Relaxed structures: P6/mmm YSi2(10-10) on Fm-3m MgO(100)

5 cells of YSi2(10-10) on 9 of MgO(100), with [2-423] along [011]; the film is strained by −0.1% and −2.4% in the plane and +2.2% along its normal. The learned potential PET-MAD placed the film on the substrate, for up to three pairs of terminations. DFT then relaxed up to 6 Å on each side of the interface, with the rest of the substrate held and the rest of the film rigid, and the same atoms of each slab alone.

The strained slab of P6/mmm YSi2(10-10) alone (40 Si and 20 Y atoms), relaxed in r2SCAN+rVV10:
60
Lattice="8.8772 0 0 0 8.8772 0 0 0 26.88" pbc="T T F"
Si 6.191 0.84 7.002
Si 0.865 2.616 7.002
Si 4.415 4.391 7.003
Si 7.966 6.167 7.002
Si 2.64 7.942 7.003
Y 3.528 1.729 8.12
Y 7.079 3.505 8.12
Y 1.752 5.28 8.12
Y 5.303 7.055 8.12
Y 8.854 8.831 8.12
Si 6.191 0.843 9.267
Si 0.864 2.619 9.267
Si 4.415 4.394 9.267
Si 7.966 6.169 9.267
Si 2.64 7.945 9.267
Si 7.968 1.726 10.506
Si 2.642 3.501 10.506
Si 6.192 5.277 10.506
Si 0.866 7.052 10.506
Si 4.417 8.827 10.506
Y 1.753 0.839 11.71
Y 5.304 2.615 11.71
Y 8.855 4.39 11.71
Y 3.529 6.165 11.71
Y 7.08 7.941 11.71
Si 7.966 1.729 12.822
Si 2.64 3.504 12.822
Si 6.191 5.28 12.822
Si 0.864 7.055 12.822
Si 4.415 8.831 12.822
Si 6.192 0.837 14.058
Si 0.866 2.612 14.058
Si 4.417 4.388 14.058
Si 7.967 6.163 14.058
Si 2.641 7.938 14.058
Y 3.528 1.726 15.161
Y 7.079 3.501 15.161
Y 1.753 5.277 15.161
Y 5.304 7.052 15.161
Y 8.855 8.827 15.161
Si 6.193 0.837 16.378
Si 0.867 2.612 16.378
Si 4.418 4.388 16.378
Si 7.969 6.163 16.378
Si 2.643 7.939 16.378
Si 7.966 1.732 17.623
Si 2.64 3.507 17.623
Si 6.191 5.283 17.623
Si 0.864 7.058 17.623
Si 4.415 8.834 17.623
Y 1.755 0.838 18.805
Y 5.306 2.613 18.805
Y 8.857 4.389 18.805
Y 3.53 6.164 18.805
Y 7.081 7.94 18.805
Si 7.967 1.721 19.906
Si 2.64 3.497 19.906
Si 6.191 5.272 19.906
Si 0.865 7.048 19.906
Si 4.416 8.823 19.906
